Relaxed structures from a DFT study of these cases:
- a Ge dangling bond (backed by two Ge and one O) with added Cl near the interface of SiO2 on Ge(001)
- a Ge dangling bond (backed by two Ge and one O) near the interface of SiO2 on Ge(001)

They can include metastable forms and reference structures, such as a clean host or a free molecule. Learned potentials proposed many of the starting structures, and made any amorphous part.

A periodic cell (Ge96H3O71Si30, charge +1), relaxed in HSE06:
200
Lattice="11.3532 0 0 0 11.3532 0 -0.0758 -0.4005 28.642" pbc="T T T"
O 11.309 5.696 0.394
O 5.624 11.201 0.388
Ge 9.841 10.108 0.631
Ge 6.92 6.865 0.815
Ge 10.261 4.369 0.9
Ge 6.682 1.099 1.045
Ge 1.994 1.837 1.107
Ge 3.642 3.676 1.052
Ge 1.13 6.787 1.127
Ge 4.5 10.026 1.06
Ge 8.421 5.459 2.165
Ge 11.17 8.568 2.152
Ge 0.046 2.727 2.304
Ge 5.639 8.319 2.338
Ge 8.434 11.258 2.263
Ge 5.452 2.708 2.371
Ge 2.699 5.46 2.418
Ge 2.845 11.277 2.372
Ge 9.812 7.013 3.581
Ge 9.882 1.312 3.658
Ge 7.012 4.099 3.661
Ge 4.172 6.923 3.72
Ge 1.32 9.825 3.65
Ge 7.092 9.764 3.719
Ge 4.212 1.254 3.883
Ge 1.315 4.109 3.879
Ge 8.439 2.698 5.092
Ge 5.621 5.521 5.117
Ge 11.21 5.607 5.109
Ge 8.47 8.348 5.135
Ge 2.727 8.376 5.083
Ge 11.281 11.232 5.1
Ge 2.762 2.68 5.237
Ge 5.661 11.163 5.177
Ge 9.821 4.151 6.518
Ge 7.021 6.947 6.538
Ge 1.321 6.971 6.545
Ge 4.163 9.765 6.53
Ge 9.884 9.787 6.536
Ge 1.317 1.262 6.582
Ge 7.059 1.267 6.563
Ge 4.21 4.118 6.576
Ge 11.251 2.725 7.929
Ge 5.584 8.349 7.936
Ge 5.616 2.682 7.982
Ge 2.759 5.538 7.954
Ge 8.418 5.531 7.968
Ge 11.28 8.383 7.988
Ge 2.752 11.187 7.959
Ge 8.462 11.19 7.966
Ge 4.171 1.248 9.38
Ge 9.868 1.291 9.351
Ge 1.335 4.104 9.369
Ge 7.024 4.112 9.4
Ge 4.185 6.947 9.373
Ge 9.844 6.94 9.391
Ge 1.347 9.798 9.408
Ge 7 9.765 9.356
Ge 11.275 -0.097 10.787
Ge 2.731 2.655 10.794
Ge 8.446 2.667 10.778
Ge 5.59 5.526 10.8
Ge 11.285 5.522 10.796
Ge 2.784 8.37 10.784
Ge 8.397 8.352 10.796
Ge 5.589 11.172 10.789
Ge 9.817 9.834 12.142
Ge 7.027 1.238 12.179
Ge 4.165 4.079 12.175
Ge 9.877 4.055 12.196
Ge 1.368 6.964 12.18
Ge 4.176 9.773 12.244
Ge 1.325 1.261 12.288
Ge 6.98 6.945 12.258
Ge 11.287 8.466 13.488
Ge 8.403 -0.17 13.644
Ge 5.595 2.634 13.559
Ge 2.774 5.509 13.579
Ge 8.463 5.479 13.569
Ge 11.264 2.698 13.725
Ge 5.548 8.363 13.715
Ge 2.736 11.151 13.689
Ge 9.927 6.966 14.809
Ge 4.163 1.265 15.036
Ge 6.998 4.079 14.961
Ge 9.889 1.155 15.129
Ge 1.327 4.194 15.076
Ge 4.098 6.929 15.099
Ge 1.337 9.703 15.113
Ge 7.011 9.762 15.131
Ge 0.342 6.127 16.226
Ge 8.217 2.455 16.343
Ge 3.017 2.977 16.32
Ge 5.435 5.308 16.349
Ge 8.711 8.428 16.278
Ge 2.203 7.8 16.374
Ge 5.624 -0.056 16.487
Ge 11.043 10.838 16.547
O 4.23 4.138 16.871
O 9.933 9.524 16.887
O 6.8 1.258 17.192
O 8.249 7.59 17.742
O 6.368 5.71 17.802
O 10.798 5.941 17.75
H 2.526 8.162 17.822
O 2.426 2.329 17.861
O 4.833 10.63 17.93
O 8.421 2.794 18.092
O 5.723 8.164 18.116
O -0.006 -0.032 18.226
Si 6.905 7.09 18.458
Si 7.098 2.046 18.682
O 1.245 4.494 18.762
O 5.916 3.042 19.023
Si 5.255 9.446 18.975
Si 2.231 3.287 19.146
Si 0.113 5.564 19.172
O 8.996 10.684 19.329
O 3.591 3.997 19.608
Si 10.599 10.771 19.562
O 0.77 6.892 19.828
O 6.514 9.92 19.839
O 7.222 1.065 19.917
O 11.037 9.271 19.939
O 4.081 8.978 19.956
O 10.392 4.894 20.147
O 7.251 7.018 20.052
Si 5.061 3.784 20.165
Si 7.696 10.905 20.243
O 1.697 2.427 20.4
O 5.604 5.231 20.524
O 10.896 0.42 20.79
Si 0.505 8.184 20.767
O 9.535 2.629 21.247
Si 6.896 5.901 21.182
O 1.875 8.898 21.248
O 8.072 4.807 21.295
Si 3.42 8.456 21.337
Si 9.573 4.246 21.366
O 3.407 6.831 21.468
O 5.058 2.966 21.554
O 1.734 4.598 21.839
O 7.974 10.705 21.799
Si 10.474 1.483 21.926
Si 1.656 2.955 21.934
O 11.117 7.66 22.11
Si 2.727 5.743 22.473
O 0.379 2.241 22.581
O 4.187 9.15 22.577
O 6.519 6.423 22.671
O 10.31 4.614 22.757
O 2.884 2.492 22.858
Si 4.271 3.309 22.934
O 9.732 0.71 23.136
O 3.932 4.884 23.141
Si 8.245 0.1 23.207
O 7.214 1.323 23.4
O 4.876 0.198 23.547
O 1.832 6.616 23.495
Si 0.417 7.416 23.579
Si 4.362 10.064 23.905
O 5.165 2.772 24.137
Si 5.83 1.308 24.226
Si 9.941 5.174 24.222
O 8.363 5.408 24.171
Si 7.08 6.355 24.202
O 0.657 8.865 24.233
O 8.005 10.392 24.388
O 10.75 6.546 24.468
O 7.536 7.844 24.576
O 2.923 10.229 24.599
O 5.508 9.443 24.876
Si 7.099 9.283 25.138
Si 1.655 9.532 25.3
O 10.229 4.153 25.442
O 6.148 5.746 25.398
O 6.103 1.03 25.799
O 8.299 2.456 26.08
O 2.24 8.353 26.239
O 0.813 10.595 26.191
Si 9.203 3.696 26.609
H 9.585 7.883 26.641
O 7.495 9.323 26.714
Si 6.877 2.071 26.769
Si 6.539 4.99 26.8
O 6.011 3.455 26.851
O 8.167 4.921 26.956
Si 8.624 8.516 27.567
Si 2.438 8.352 27.834
Si 0.816 10.865 27.791
O 9.931 3.232 27.963
O 1.671 0.849 28.079
O 5.936 5.756 28.1
O 7.188 1.47 28.216
O 3.94 8.764 28.235
H 3.923 3.622 28.257
O 2.025 6.911 28.39
O 10.749 -0.331 28.541
O 1.469 9.516 28.463
O 8.004 7.476 28.614

A periodic cell (Ge96H3O71Si30, charge -1), relaxed in HSE06:
200
Lattice="11.3532 0 0 0 11.3532 0 -0.0758 -0.4005 28.642" pbc="T T T"
O 11.32 5.7 0.388
O 5.631 11.21 0.386
Ge 9.839 10.107 0.64
Ge 6.927 6.866 0.804
Ge 10.266 4.377 0.894
Ge 6.686 1.109 1.048
Ge 1.996 1.84 1.109
Ge 3.643 3.681 1.057
Ge 1.133 6.788 1.146
Ge 4.507 10.036 1.065
Ge 8.424 5.465 2.164
Ge 11.172 8.573 2.163
Ge 0.049 2.736 2.304
Ge 5.649 8.325 2.332
Ge 8.438 11.268 2.269
Ge 5.456 2.717 2.376
Ge 2.704 5.462 2.433
Ge 2.85 11.286 2.379
Ge 9.812 7.019 3.59
Ge 9.889 1.323 3.663
Ge 7.017 4.109 3.667
Ge 4.18 6.933 3.723
Ge 1.324 9.835 3.658
Ge 7.095 9.771 3.724
Ge 4.215 1.264 3.891
Ge 1.316 4.112 3.888
Ge 8.447 2.712 5.098
Ge 5.628 5.534 5.125
Ge 11.213 5.614 5.119
Ge 2.736 8.387 5.089
Ge 8.473 8.358 5.144
Ge 11.287 11.243 5.11
Ge 2.766 2.688 5.25
Ge 5.665 11.172 5.186
Ge 9.825 4.163 6.535
Ge 1.327 6.984 6.549
Ge 4.166 9.776 6.542
Ge 9.888 9.8 6.545
Ge 1.321 1.273 6.596
Ge 7.067 1.282 6.565
Ge 4.215 4.132 6.586
Ge 7.026 6.959 6.551
Ge 11.259 2.739 7.949
Ge 5.628 2.696 7.986
Ge 8.425 5.548 7.986
Ge 2.761 5.553 7.963
Ge 5.59 8.364 7.951
Ge 11.286 8.395 7.995
Ge 2.757 11.201 7.975
Ge 8.469 11.21 7.973
Ge 4.185 1.266 9.386
Ge 9.87 1.308 9.369
Ge 1.345 4.123 9.389
Ge 7.032 4.123 9.415
Ge 4.186 6.961 9.386
Ge 9.853 6.96 9.408
Ge 1.344 9.813 9.42
Ge 7.007 9.789 9.365
Ge 11.275 -0.084 10.806
Ge 2.762 2.68 10.805
Ge 8.454 2.686 10.805
Ge 5.592 5.539 10.811
Ge 11.282 5.532 10.816
Ge 2.785 8.389 10.796
Ge 8.412 8.392 10.805
Ge 5.604 11.2 10.802
Ge 7.035 1.252 12.21
Ge 4.201 4.083 12.214
Ge 9.881 4.075 12.232
Ge 1.369 6.98 12.191
Ge 6.995 6.969 12.241
Ge 4.179 9.8 12.248
Ge 9.803 9.878 12.188
Ge 1.338 1.293 12.276
Ge 11.283 8.487 13.498
Ge 5.673 2.684 13.626
Ge 2.784 5.521 13.583
Ge 8.4 5.473 13.581
Ge 2.739 -0.168 13.687
Ge 8.43 -0.09 13.719
Ge 11.24 2.646 13.733
Ge 5.558 8.376 13.696
Ge 9.896 6.97 14.787
Ge 4.196 1.28 15.029
Ge 1.306 4.194 15.043
Ge 7.188 3.963 15.102
Ge 4.138 6.927 15.093
Ge 1.306 9.766 15.112
Ge 6.968 9.804 15.121
Ge 9.724 1.379 15.265
Ge 0.353 6.161 16.183
Ge 8.68 8.459 16.24
Ge 3.033 3.01 16.278
Ge 5.512 5.261 16.288
Ge 2.215 7.837 16.319
Ge 5.566 -0.077 16.537
Ge 10.946 10.943 16.471
Ge 9.139 3.424 16.685
O 4.196 4.213 16.85
O 9.934 9.537 16.813
O 6.681 0.994 17.385
O 8.234 7.638 17.731
O 2.438 2.352 17.825
O 6.4 5.702 17.779
O 10.878 6.069 17.766
H 2.507 8.159 17.784
O 4.621 10.479 17.839
O 5.687 8.122 18.13
O 11.28 -0.035 18.191
O 8.416 2.749 18.205
Si 6.904 7.088 18.433
Si 7.091 1.958 18.616
O 1.284 4.528 18.75
Si 5.169 9.417 18.933
O 5.89 2.967 18.983
Si 2.238 3.289 19.115
Si 0.165 5.604 19.164
O 8.952 10.575 19.351
Si 10.555 10.743 19.514
O 3.59 3.949 19.663
O 6.405 10.005 19.763
O 0.828 6.888 19.899
O 11.076 9.269 19.921
O 7.294 1.106 19.977
O 7.247 7.022 20.038
O 4.047 8.926 19.974
Si 5.095 3.727 20.132
O 10.423 4.916 20.116
Si 7.638 10.911 20.214
O 1.639 2.423 20.344
O 5.632 5.185 20.49
O 10.851 0.4 20.745
Si 0.512 8.198 20.787
Si 6.901 5.889 21.146
O 9.56 2.651 21.228
Si 9.6 4.262 21.327
O 8.107 4.837 21.289
O 1.872 8.889 21.333
Si 3.413 8.418 21.357
O 3.394 6.793 21.485
O 5.113 2.951 21.557
O 1.703 4.558 21.839
O 7.876 10.644 21.786
Si 10.456 1.464 21.879
Si 1.637 2.913 21.886
O 11.083 7.684 22.119
Si 2.696 5.7 22.466
O 0.38 2.179 22.558
O 6.509 6.401 22.647
O 4.204 9.095 22.598
O 10.329 4.621 22.735
O 2.891 2.441 22.772
Si 4.267 3.273 22.896
O 9.687 0.685 23.073
O 3.898 4.839 23.14
Si 8.203 0.07 23.157
O 7.192 1.304 23.398
O 1.794 6.577 23.487
O 4.87 0.158 23.561
Si 0.395 7.403 23.572
Si 4.37 10.02 23.912
O 5.116 2.734 24.137
Si 5.812 1.286 24.224
Si 9.934 5.161 24.195
O 8.351 5.375 24.152
Si 7.077 6.335 24.169
O 0.652 8.838 24.253
O 7.998 10.378 24.369
O 10.72 6.544 24.466
O 7.547 7.819 24.555
O 2.931 10.188 24.609
O 5.515 9.409 24.891
Si 7.113 9.258 25.121
Si 1.657 9.505 25.308
O 10.228 4.141 25.419
O 6.146 5.741 25.379
O 6.097 1.024 25.8
O 8.301 2.45 26.076
O 0.825 10.582 26.194
O 2.234 8.329 26.256
Si 9.205 3.694 26.594
H 9.629 7.895 26.644
O 7.519 9.303 26.695
Si 6.876 2.069 26.761
O 6.014 3.456 26.837
Si 6.541 4.992 26.782
O 8.169 4.92 26.935
Si 8.648 8.511 27.562
Si 2.446 8.35 27.849
Si 0.819 10.859 27.793
O 9.94 3.245 27.949
O 1.672 0.845 28.079
O 5.942 5.76 28.082
O 7.186 1.479 28.213
O 3.945 8.783 28.231
H 3.92 3.629 28.26
O 2.05 6.912 28.421
O 10.747 -0.337 28.53
O 1.47 9.512 28.471
O 8.026 7.449 28.585

A periodic cell (ClGe96H3O71Si30), relaxed in r2SCAN:
201
Lattice="11.3532 0 0 0 11.3532 0 -0.0758 -0.4005 28.642" pbc="T T T"
O 0.002 5.691 0.361
O 5.658 11.215 0.361
Ge 9.839 10.109 0.637
Ge 6.948 6.863 0.801
Ge 10.283 4.373 0.866
Ge 6.71 1.113 1.046
Ge 4.522 10.046 1.037
Ge 2.02 1.849 1.117
Ge 3.662 3.689 1.052
Ge 1.147 6.785 1.156
Ge 8.444 5.456 2.15
Ge 11.178 8.571 2.154
Ge 0.06 2.735 2.288
Ge 5.659 8.33 2.307
Ge 8.446 11.261 2.27
Ge 5.475 2.72 2.366
Ge 2.718 5.457 2.435
Ge 2.872 11.287 2.371
Ge 9.908 1.315 3.649
Ge 9.828 7.011 3.579
Ge 1.343 9.83 3.641
Ge 7.041 4.103 3.656
Ge 4.202 6.932 3.706
Ge 7.102 9.765 3.713
Ge 4.237 1.261 3.881
Ge 1.328 4.104 3.879
Ge 8.469 2.701 5.085
Ge 5.649 5.531 5.108
Ge 11.232 5.609 5.107
Ge 2.756 8.383 5.072
Ge 8.485 8.35 5.127
Ge 11.307 11.237 5.094
Ge 2.781 2.682 5.237
Ge 5.68 11.167 5.175
Ge 7.084 1.272 6.55
Ge 9.851 4.151 6.516
Ge 1.35 6.979 6.531
Ge 7.045 6.95 6.538
Ge 4.183 9.768 6.528
Ge 9.904 9.792 6.523
Ge 1.339 1.266 6.581
Ge 4.234 4.127 6.565
Ge 11.283 2.733 7.937
Ge 2.787 5.549 7.944
Ge 5.607 8.354 7.934
Ge 5.643 2.688 7.966
Ge 8.448 5.531 7.959
Ge 11.306 8.39 7.971
Ge 2.772 11.193 7.955
Ge 8.486 11.2 7.952
Ge 9.884 1.3 9.344
Ge 7.027 9.776 9.344
Ge 4.197 1.257 9.364
Ge 1.378 4.118 9.371
Ge 7.055 4.111 9.387
Ge 9.881 6.938 9.373
Ge 4.208 6.952 9.374
Ge 1.362 9.807 9.399
Ge 11.287 -0.088 10.776
Ge 2.786 2.673 10.794
Ge 8.469 2.674 10.782
Ge 5.626 5.522 10.787
Ge 11.318 5.529 10.795
Ge 2.803 8.387 10.775
Ge 8.434 8.355 10.762
Ge 5.608 11.182 10.772
Ge 9.835 9.828 12.126
Ge 7.04 1.235 12.172
Ge 1.338 1.294 12.249
Ge 4.244 4.071 12.198
Ge 9.914 4.058 12.196
Ge 1.403 6.977 12.177
Ge 7.022 6.953 12.219
Ge 4.194 9.79 12.233
Ge 8.496 5.503 13.548
Ge 11.314 8.486 13.486
Ge 2.744 -0.152 13.648
Ge 5.674 2.627 13.625
Ge 2.837 5.521 13.553
Ge 8.381 11.144 13.614
Ge 11.286 2.687 13.729
Ge 5.586 8.357 13.669
Ge 9.947 6.988 14.811
Ge 4.152 1.275 15.045
Ge 7.127 4.081 15
Ge 1.363 4.256 15.045
Ge 9.812 1.132 15.067
Ge 4.17 6.934 15.075
Ge 1.362 9.765 15.093
Ge 6.966 9.759 15.125
Ge 0.428 6.241 16.202
Ge 3.035 3.037 16.321
Ge 5.515 5.299 16.334
Ge 2.288 7.876 16.315
Ge 8.695 8.447 16.261
Ge 8.633 2.751 16.448
Ge 5.457 -0.182 16.502
Ge 11.011 10.878 16.497
O 4.25 4.198 16.904
O 9.952 9.517 16.857
Cl 10.574 3.519 17.066
O 6.502 0.938 17.387
O 6.505 5.651 17.777
O 10.972 6.331 17.796
O 8.232 7.68 17.77
H 2.566 8.197 17.78
O 4.537 10.36 17.808
O 2.421 2.419 17.873
O 5.631 8.014 18.125
O 11.261 0.011 18.191
O 8.167 2.651 18.151
Si 6.917 7.068 18.455
Si 6.856 1.868 18.664
O 1.301 4.658 18.747
Si 5.129 9.328 18.919
O 5.698 2.907 19.03
Si 2.168 3.366 19.155
Si 0.175 5.728 19.185
O 8.927 10.639 19.355
Si 10.536 10.781 19.526
O 6.411 9.92 19.68
O 3.499 3.986 19.796
O 11.07 9.306 19.912
O 7.129 1.043 20.015
O 0.866 6.946 19.994
O 4.023 8.886 19.992
O 10.386 5.02 20.076
O 7.251 7.04 20.058
Si 5.02 3.76 20.198
Si 7.585 10.863 20.218
O 1.482 2.511 20.343
O 5.606 5.226 20.419
O 10.85 0.423 20.757
Si 0.499 8.271 20.837
O 9.569 2.691 21.146
Si 6.868 5.89 21.144
Si 9.582 4.306 21.276
O 8.063 4.822 21.256
Si 3.389 8.423 21.397
O 1.861 8.953 21.395
O 3.353 6.8 21.527
O 5.135 3.046 21.645
O 7.804 10.603 21.791
Si 10.415 1.503 21.868
Si 1.562 2.957 21.905
O 1.621 4.601 21.893
O 11.02 7.769 22.141
Si 2.627 5.733 22.519
O 0.323 2.204 22.599
O 6.447 6.376 22.643
O 4.217 9.093 22.615
O 2.856 2.46 22.72
O 10.295 4.659 22.694
O 9.599 0.725 23.029
Si 4.213 3.307 22.952
Si 8.131 0.077 23.146
O 3.815 4.863 23.216
O 7.111 1.31 23.378
O 1.727 6.638 23.517
O 4.809 0.16 23.595
Si 0.316 7.45 23.597
Si 4.338 10.011 23.942
O 8.298 5.349 24.126
Si 5.754 1.29 24.25
O 5.029 2.729 24.201
Si 9.887 5.167 24.166
Si 7.034 6.327 24.164
O 0.558 8.876 24.3
O 7.956 10.393 24.373
O 10.633 6.569 24.458
O 7.513 7.818 24.528
O 2.885 10.157 24.615
O 5.484 9.409 24.929
Si 7.087 9.254 25.123
Si 1.606 9.506 25.335
O 10.213 4.139 25.377
O 6.115 5.737 25.386
O 6.088 1.016 25.817
O 8.297 2.449 26.053
O 0.803 10.598 26.229
O 2.175 8.314 26.273
Si 9.205 3.696 26.567
H 9.655 7.907 26.628
O 7.514 9.276 26.696
Si 6.883 2.063 26.764
Si 6.537 4.99 26.785
O 6.018 3.45 26.857
O 8.171 4.925 26.919
Si 8.664 8.501 27.55
Si 0.821 10.869 27.828
O 9.959 3.246 27.916
Si 2.446 8.358 27.858
O 1.695 0.849 28.089
O 5.944 5.771 28.084
O 7.232 1.474 28.213
O 3.953 8.826 28.183
H 3.934 3.636 28.256
O 2.107 6.916 28.463
O 1.465 9.511 28.5
O 10.758 -0.307 28.585
O 8.074 7.42 28.578

A periodic cell (ClGe96H3O71Si30), relaxed in HSE06:
201
Lattice="11.3532 0 0 0 11.3532 0 -0.0758 -0.4005 28.642" pbc="T T T"
O 11.34 5.7 0.384
O 5.651 11.211 0.379
Ge 9.854 10.106 0.639
Ge 6.946 6.867 0.805
Ge 10.284 4.375 0.878
Ge 6.706 1.107 1.043
Ge 2.019 1.846 1.122
Ge 3.664 3.683 1.057
Ge 1.148 6.785 1.15
Ge 4.523 10.039 1.051
Ge 8.444 5.46 2.154
Ge 11.185 8.569 2.159
Ge 0.061 2.734 2.295
Ge 5.66 8.323 2.321
Ge 8.449 11.257 2.265
Ge 5.475 2.712 2.371
Ge 2.719 5.457 2.431
Ge 2.869 11.281 2.375
Ge 9.904 1.313 3.649
Ge 9.829 7.011 3.581
Ge 1.342 9.829 3.648
Ge 7.039 4.102 3.656
Ge 4.198 6.928 3.713
Ge 7.105 9.762 3.715
Ge 4.234 1.257 3.885
Ge 1.33 4.105 3.88
Ge 8.465 2.699 5.084
Ge 5.646 5.525 5.109
Ge 11.23 5.608 5.108
Ge 8.485 8.348 5.13
Ge 2.752 8.379 5.076
Ge 11.302 11.236 5.095
Ge 2.78 2.68 5.237
Ge 5.68 11.162 5.176
Ge 7.081 1.27 6.549
Ge 9.847 4.148 6.514
Ge 7.043 6.946 6.537
Ge 1.346 6.976 6.534
Ge 4.182 9.764 6.528
Ge 9.902 9.79 6.526
Ge 1.335 1.263 6.58
Ge 4.232 4.123 6.567
Ge 11.276 2.728 7.935
Ge 2.782 5.544 7.944
Ge 5.603 8.348 7.934
Ge 5.64 2.682 7.967
Ge 8.444 5.526 7.959
Ge 11.302 8.385 7.973
Ge 2.767 11.187 7.953
Ge 8.481 11.195 7.952
Ge 9.878 1.295 9.345
Ge 7.02 9.771 9.342
Ge 4.191 1.251 9.363
Ge 1.37 4.112 9.367
Ge 7.05 4.105 9.387
Ge 4.204 6.945 9.373
Ge 9.876 6.933 9.373
Ge 1.357 9.803 9.399
Ge 11.28 -0.094 10.777
Ge 2.775 2.666 10.787
Ge 8.462 2.667 10.784
Ge 5.62 5.514 10.786
Ge 11.311 5.522 10.793
Ge 8.427 8.35 10.759
Ge 2.795 8.378 10.772
Ge 5.601 11.175 10.772
Ge 9.826 9.821 12.125
Ge 7.033 1.226 12.172
Ge 1.33 1.291 12.248
Ge 4.231 4.06 12.191
Ge 9.909 4.051 12.195
Ge 7.018 6.947 12.216
Ge 1.396 6.967 12.175
Ge 4.184 9.781 12.229
Ge 2.83 5.511 13.55
Ge 8.489 5.495 13.545
Ge 11.303 8.471 13.48
Ge 2.731 -0.163 13.641
Ge 5.651 2.613 13.617
Ge 8.378 11.139 13.615
Ge 11.28 2.684 13.732
Ge 5.579 8.349 13.66
Ge 9.943 6.976 14.813
Ge 4.136 1.256 15.044
Ge 7.098 4.075 14.979
Ge 1.358 4.248 15.048
Ge 9.81 1.133 15.068
Ge 4.163 6.926 15.065
Ge 1.343 9.755 15.079
Ge 6.955 9.752 15.116
Ge 0.433 6.24 16.203
Ge 3.021 3.015 16.324
Ge 5.497 5.288 16.327
Ge 2.287 7.877 16.3
Ge 8.679 8.435 16.253
Ge 8.594 2.748 16.42
Ge 5.452 -0.193 16.504
Ge 10.995 10.861 16.489
O 9.908 9.531 16.841
O 4.252 4.165 16.865
Cl 10.491 3.622 16.992
O 6.486 0.934 17.382
O 8.21 7.642 17.742
O 6.471 5.637 17.774
O 11.012 6.345 17.809
H 2.574 8.205 17.763
O 4.552 10.342 17.812
O 2.413 2.415 17.88
O 8.153 2.638 18.123
O 5.626 7.998 18.142
O 11.269 -0.017 18.177
Si 6.906 7.043 18.453
Si 6.857 1.854 18.659
O 1.251 4.606 18.782
Si 5.141 9.32 18.928
O 5.702 2.882 19.052
Si 2.187 3.36 19.167
Si 0.179 5.729 19.203
O 8.955 10.613 19.374
Si 10.56 10.774 19.526
O 3.522 4.052 19.716
O 6.434 9.908 19.67
O 11.107 9.311 19.929
O 7.158 1.024 19.997
O 0.885 6.939 20.009
O 4.045 8.893 20.013
O 10.375 5.057 20.099
O 7.257 7.009 20.05
Si 5.008 3.754 20.192
Si 7.604 10.847 20.215
O 1.604 2.481 20.391
O 5.632 5.191 20.46
O 10.876 0.447 20.728
Si 0.525 8.267 20.849
O 9.596 2.707 21.145
Si 6.887 5.882 21.16
Si 9.6 4.317 21.298
O 8.082 4.821 21.295
Si 3.412 8.429 21.416
O 1.885 8.95 21.406
O 5.035 3.013 21.626
O 3.378 6.808 21.557
O 7.806 10.593 21.788
Si 10.434 1.507 21.851
Si 1.596 2.949 21.946
O 1.666 4.591 21.901
O 11.047 7.773 22.153
Si 2.652 5.734 22.537
O 0.332 2.205 22.592
O 4.233 9.109 22.63
O 10.314 4.659 22.716
O 6.473 6.389 22.651
O 2.836 2.47 22.846
O 9.617 0.713 22.997
Si 4.208 3.309 22.983
Si 8.152 0.067 23.135
O 3.838 4.871 23.239
O 7.138 1.3 23.374
O 1.739 6.628 23.528
O 4.823 0.18 23.598
Si 0.339 7.453 23.607
Si 4.358 10.033 23.949
O 8.321 5.369 24.141
Si 5.784 1.298 24.245
O 5.088 2.749 24.19
Si 9.906 5.178 24.183
Si 7.052 6.336 24.174
O 0.592 8.878 24.303
O 7.987 10.389 24.364
O 10.656 6.577 24.47
O 7.518 7.827 24.541
O 2.908 10.178 24.625
O 5.509 9.438 24.93
Si 7.109 9.268 25.125
Si 1.632 9.52 25.337
O 10.222 4.152 25.396
O 6.133 5.743 25.392
O 6.109 1.027 25.811
O 8.309 2.457 26.069
O 0.82 10.605 26.227
O 2.205 8.332 26.273
Si 9.212 3.703 26.581
H 9.643 7.875 26.645
O 7.543 9.3 26.692
Si 6.892 2.071 26.767
Si 6.546 4.993 26.789
O 6.027 3.456 26.856
O 8.176 4.928 26.93
Si 8.668 8.505 27.558
Si 0.831 10.872 27.824
O 9.958 3.255 27.931
Si 2.45 8.359 27.859
O 1.693 0.854 28.095
O 5.955 5.764 28.091
O 7.217 1.478 28.216
O 3.955 8.8 28.214
H 3.938 3.628 28.259
O 2.08 6.919 28.444
O 1.48 9.519 28.495
O 10.768 -0.319 28.577
O 8.044 7.462 28.599
